Relaxed crystal structures

MgAl2SiC3 (P63mc), relaxed in r2SCAN:
{"group": "P6_3mc", "cell": {"a": 3.279, "c": 16.533}, "sites": [["Mg", "2a", 0, 0, 0], ["Al", "2b", "1/3", "2/3", 0.6215], ["Al", "2b", "1/3", "2/3", 0.2317], ["Si", "2b", "1/3", "2/3", 0.8619], ["C", "2b", "1/3", "2/3", 0.0906], ["C", "2b", "1/3", "2/3", 0.7492], ["C", "2b", "1/3", "2/3", 0.3997]]}

MgAl2SiC3 (Pnma), relaxed in r2SCAN:
{"group": "Pnma", "cell": {"a": 16.472, "b": 3.262, "c": 5.712}, "sites": [["Mg", "4c", -0.0037, 0.25, 0.2479], ["Si", "4c", 0.1303, 0.25, 0.9214], ["Al", "4c", 0.3703, 0.25, 0.9201], ["Al", "4c", 0.2444, 0.25, 0.5913], ["C", "4c", 0.2454, 0.25, 0.9237], ["C", "4c", 0.0971, 0.25, 0.6014], ["C", "4c", 0.4052, 0.25, 0.5783]]}

MgAl2SiC3 (Pbca), relaxed in r2SCAN:
{"group": "Pbca", "cell": {"a": 6.58, "b": 5.656, "c": 16.488}, "sites": [["Mg", "8c", 0.122, 0.2438, -0.0008], ["Si", "8c", 0.1342, 0.9111, 0.1304], ["Al", "8c", 0.6167, 0.9176, 0.1295], ["Al", "8c", 0.1224, 0.576, 0.2628], ["C", "8c", 0.1288, 0.9099, 0.2459], ["C", "8c", 0.1371, 0.5907, 0.0918], ["C", "8c", 0.6119, 0.5692, 0.0993]]}

Mg3Al6Si2C8 (P21/c), relaxed in r2SCAN:
{"group": "P2_1/c", "cell": {"a": 22.263, "b": 6.622, "c": 5.701, "beta": 89.94}, "sites": [["Mg", "4e", -0.0005, 0.1219, 0.2429], ["Mg", "4e", 0.3693, 0.1211, 0.2523], ["Mg", "4e", 0.3696, 0.6261, 0.2458], ["Si", "4e", 0.0964, 0.1336, 0.9118], ["Si", "4e", 0.2729, 0.6331, 0.9111], ["Al", "4e", 0.0956, 0.6174, 0.9172], ["Al", "4e", 0.2737, 0.1176, 0.916], ["Al", "4e", 0.1932, 0.1229, 0.5764], ["Al", "4e", 0.1761, 0.6227, 0.5766], ["Al", "4e", 0.4609, 0.1255, 0.5837], ["Al", "4e", 0.4606, 0.6248, 0.5825], ["C", "4e", 0.1817, 0.1284, 0.9101], ["C", "4e", 0.1875, 0.628, 0.9105], ["C", "4e", 0.0683, 0.1372, 0.5913], ["C", "4e", 0.3005, 0.6369, 0.5899], ["C", "4e", 0.0733, 0.6117, 0.5694], ["C", "4e", 0.2964, 0.1121, 0.5684], ["C", "4e", 0.4388, 0.1251, 0.9175], ["C", "4e", 0.44, 0.6247, 0.917]]}

LiAlSiC2 (P21/c), relaxed in r2SCAN:
{"group": "P2_1/c", "cell": {"a": 5.809, "b": 6.564, "c": 5.62, "beta": 89.61}, "sites": [["Li", "4e", 0.0051, 0.125, 0.2683], ["Si", "4e", 0.3541, 0.1294, 0.5826], ["Al", "4e", 0.3331, 0.6204, 0.5837], ["C", "4e", 0.2857, 0.1373, 0.9074], ["C", "4e", 0.2932, 0.6137, 0.9299]]}

MgBeSi2C3 (P63/mmc), relaxed in r2SCAN:
{"group": "P6_3/mmc", "cell": {"a": 3.089, "c": 16.328}, "sites": [["Mg", "2a", 0, 0, 0], ["Be", "2c", "1/3", "2/3", 0.25], ["Si", "4f", "1/3", "2/3", 0.6389], ["C", "4f", "1/3", "2/3", 0.0964], ["C", "2d", "1/3", "2/3", 0.75]]}

Al4Si2C5 (P21/c), relaxed in HSEsol:
{"group": "P2_1/c", "cell": {"a": 13.446, "b": 6.462, "c": 5.55, "beta": 97.77}, "sites": [["Al", "4e", 0.0697, 0.1305, 0.4397], ["Al", "4e", 0.0803, 0.6189, 0.4443], ["Al", "4e", 0.2558, 0.6138, 0.8436], ["Al", "4e", 0.3966, 0.6149, 0.5448], ["Si", "4e", 0.256, 0.1387, 0.8291], ["Si", "4e", 0.4411, 0.1349, 0.5655], ["C", "4e", -0.0045, 0.1246, 0.7502], ["C", "4e", 0.2126, 0.1382, 0.4984], ["C", "4e", 0.2266, 0.6106, 0.4802], ["C", "4e", 0.3992, 0.1444, 0.8678], ["C", "4e", 0.415, 0.6143, 0.9006]]}

Al4Si2C5 (P21/c), relaxed in r2SCAN:
{"group": "P2_1/c", "cell": {"a": 13.515, "b": 6.483, "c": 5.572, "beta": 97.76}, "sites": [["Al", "4e", 0.0693, 0.1305, 0.4396], ["Al", "4e", 0.0802, 0.6189, 0.4444], ["Al", "4e", 0.2555, 0.6136, 0.8435], ["Al", "4e", 0.3954, 0.6148, 0.5443], ["Si", "4e", 0.2557, 0.139, 0.8286], ["Si", "4e", 0.4414, 0.135, 0.5655], ["C", "4e", -0.0045, 0.1246, 0.7502], ["C", "4e", 0.2119, 0.1379, 0.4979], ["C", "4e", 0.2264, 0.6109, 0.4804], ["C", "4e", 0.3988, 0.1445, 0.8673], ["C", "4e", 0.4149, 0.6145, 0.9001]]}

MgAl2Si2C4 (P21/c), relaxed in HSEsol:
{"group": "P2_1/c", "cell": {"a": 10.775, "b": 6.46, "c": 5.533, "beta": 90.25}, "sites": [["Mg", "4e", -0.0037, 0.1222, 0.2491], ["Al", "4e", 0.2016, 0.6131, 0.922], ["Al", "4e", 0.3688, 0.613, 0.5756], ["Si", "4e", 0.1966, 0.1399, 0.9075], ["Si", "4e", 0.4272, 0.1353, 0.5833], ["C", "4e", 0.1332, 0.1365, 0.5897], ["C", "4e", 0.1589, 0.6106, 0.5688], ["C", "4e", 0.3733, 0.1468, 0.8975], ["C", "4e", 0.3954, 0.615, 0.9269]]}

MgAl6Si4C9 (P21/c), relaxed in HSEsol:
{"group": "P2_1/c", "cell": {"a": 24.17, "b": 6.461, "c": 5.542, "beta": 94.41}, "sites": [["Mg", "4e", -0.0017, 0.1219, 0.2484], ["Al", "4e", 0.3586, 0.3863, 0.1925], ["Al", "4e", 0.0901, 0.6133, 0.9506], ["Al", "4e", 0.1651, 0.6132, 0.6284], ["Al", "4e", 0.2809, 0.3852, 0.5118], ["Al", "4e", 0.4615, 0.8695, 0.5701], ["Al", "4e", 0.4556, 0.3811, 0.567], ["Si", "4e", 0.0879, 0.1397, 0.9358], ["Si", "4e", 0.1908, 0.135, 0.644], ["Si", "4e", 0.2559, 0.8648, 0.497], ["Si", "4e", 0.3584, 0.8611, 0.2074], ["C", "4e", 0.0596, 0.1365, 0.609], ["C", "4e", 0.071, 0.6106, 0.5916], ["C", "4e", 0.1669, 0.1467, 0.9507], ["C", "4e", 0.1766, 0.6148, 0.9832], ["C", "4e", 0.2703, 0.3856, 0.1584], ["C", "4e", 0.2793, 0.8555, 0.1889], ["C", "4e", 0.3746, 0.3894, 0.552], ["C", "4e", 0.3825, 0.8618, 0.532], ["C", "4e", 0.5025, 0.8754, 0.2492]]}

MgAl2SiC3 (P21/c), relaxed in HSEsol:
{"group": "P2_1/c", "cell": {"a": 8.744, "b": 6.571, "c": 5.673, "beta": 102.49}, "sites": [["Mg", "4e", 0.122, 0.615, 0.4634], ["Al", "4e", 0.0974, 0.1326, 0.4428], ["Al", "4e", 0.3748, 0.6175, 0.8803], ["Si", "4e", 0.3979, 0.1304, 0.8834], ["C", "4e", -0.0007, 0.1257, 0.7338], ["C", "4e", 0.3436, 0.1399, 0.5435], ["C", "4e", 0.374, 0.6161, 0.5347]]}

Al4Si2C5 (C2/c), relaxed in r2SCAN:
{"group": "C2/c", "cell": {"a": 27.05, "b": 6.481, "c": 5.575, "beta": 97.89}, "sites": [["Al", "8f", 0.0355, 0.374, 0.4435], ["Al", "8f", 0.0393, 0.8745, 0.4391], ["Al", "8f", 0.128, 0.8646, 0.8413], ["Al", "8f", 0.1981, 0.8651, 0.5442], ["Si", "8f", 0.1277, 0.3882, 0.8275], ["Si", "8f", 0.2205, 0.385, 0.5653], ["C", "4e", 0, 0.6277, 0.25], ["C", "4e", 0, 0.1226, 0.25], ["C", "8f", 0.1065, 0.3867, 0.4957], ["C", "8f", 0.1128, 0.8614, 0.4791], ["C", "8f", 0.1993, 0.3941, 0.8671], ["C", "8f", 0.2076, 0.8646, 0.8995]]}

MgAl6Si4C9 (C2/c), relaxed in HSEsol:
{"group": "C2/c", "cell": {"a": 48.361, "b": 6.459, "c": 5.544, "beta": 94.47}, "sites": [["Mg", "8f", 0.2492, 0.3721, 0.2486], ["Al", "8f", 0.4291, 0.6354, 0.1954], ["Al", "8f", 0.295, 0.8633, 0.9512], ["Al", "8f", 0.3325, 0.8632, 0.6295], ["Al", "8f", 0.3903, 0.6351, 0.5132], ["Al", "8f", 0.4803, 0.126, 0.5668], ["Al", "8f", 0.4782, 0.6256, 0.572], ["Si", "8f", 0.2939, 0.3896, 0.9364], ["Si", "8f", 0.3453, 0.3849, 0.645], ["Si", "8f", 0.378, 0.1147, 0.4983], ["Si", "8f", 0.4293, 0.1118, 0.2093], ["C", "8f", 0.2798, 0.3865, 0.6095], ["C", "8f", 0.2855, 0.8606, 0.5922], ["C", "8f", 0.3334, 0.3967, 0.9516], ["C", "8f", 0.3383, 0.865, 0.9842], ["C", "8f", 0.3851, 0.6355, 0.1601], ["C", "8f", 0.3897, 0.1058, 0.1903], ["C", "8f", 0.4376, 0.6388, 0.5538], ["C", "8f", 0.4409, 0.1131, 0.5351], ["C", "4e", 0, 0.6276, 0.25], ["C", "4e", 0, 0.1226, 0.25]]}

Al4Si2C5 (P1), relaxed in r2SCAN:
{"group": "P1", "cell": {"a": 13.518, "b": 6.485, "c": 5.572, "alpha": 89.96, "beta": 85.99, "gamma": 83.12}, "sites": [["Al", "1a", 0.069, 0.113, 0.405], ["Al", "1a", 0.07, 0.3571, 0.9105], ["Al", "1a", 0.9239, 0.8938, 0.5987], ["Al", "1a", 0.9272, 0.6525, 0.0948], ["Al", "1a", 0.0749, 0.6092, 0.4047], ["Al", "1a", 0.079, 0.8644, 0.9036], ["Al", "1a", 0.9264, 0.4011, 0.5979], ["Al", "1a", 0.9174, 0.1465, 0.0971], ["Al", "1a", 0.2548, 0.5532, 0.7044], ["Al", "1a", 0.2551, 0.8204, 0.2228], ["Al", "1a", 0.7434, 0.4589, 0.3078], ["Al", "1a", 0.742, 0.1941, 0.7806], ["Al", "1a", 0.4225, 0.5125, 0.3441], ["Al", "1a", 0.3873, 0.7897, 0.8512], ["Al", "1a", 0.6093, 0.2351, 0.1524], ["Al", "1a", 0.5769, 0.9734, 0.6607], ["Si", "1a", 0.2545, 0.0796, 0.7021], ["Si", "1a", 0.254, 0.3087, 0.2056], ["Si", "1a", 0.7409, 0.9329, 0.293], ["Si", "1a", 0.7426, 0.6884, 0.798], ["Si", "1a", 0.4377, 0.031, 0.3398], ["Si", "1a", 0.4382, 0.2655, 0.8511], ["Si", "1a", 0.5582, 0.7322, 0.1526], ["Si", "1a", 0.5584, 0.5003, 0.6627], ["C", "1a", 0.9958, 0.1267, 0.7546], ["C", "1a", 0.9952, 0.3796, 0.2502], ["C", "1a", -0.0003, 0.8811, 0.2499], ["C", "1a", 0.0028, 0.6314, 0.7516], ["C", "1a", 0.2125, 0.0885, 0.3925], ["C", "1a", 0.2132, 0.3136, 0.891], ["C", "1a", 0.777, 0.9198, 0.6109], ["C", "1a", 0.7835, 0.6971, 0.1115], ["C", "1a", 0.2183, 0.5607, 0.3671], ["C", "1a", 0.2269, 0.836, 0.8684], ["C", "1a", 0.7858, 0.4442, 0.6363], ["C", "1a", 0.7697, 0.1767, 0.1352], ["C", "1a", 0.4035, 0.0461, 0.6696], ["C", "1a", 0.3964, 0.2642, 0.1719], ["C", "1a", 0.6005, 0.7136, 0.8318], ["C", "1a", 0.5871, 0.4963, 0.3327], ["C", "1a", 0.413, 0.5166, 0.6975], ["C", "1a", 0.4137, 0.789, 0.1927], ["C", "1a", 0.5831, 0.2437, 0.8106], ["C", "1a", 0.5881, 0.9693, 0.3075]]}

Al3BC3 (P-3c1), relaxed in r2SCAN:
{"group": "P-3c1", "cell": {"a": 5.897, "c": 15.833}, "sites": [["Al", "2a", 0, 0, 0.25], ["Al", "4d", "1/3", "2/3", 0.2345], ["Al", "12g", 0.34, 0.0145, 0.1226], ["B", "2b", 0, 0, 0], ["B", "4d", "1/3", "2/3", 0.0084], ["C", "4c", 0, 0, 0.0906], ["C", "4d", "1/3", "2/3", 0.0986], ["C", "4d", "1/3", "2/3", 0.9179], ["C", "6f", 0.3339, 0, 0.25]]}
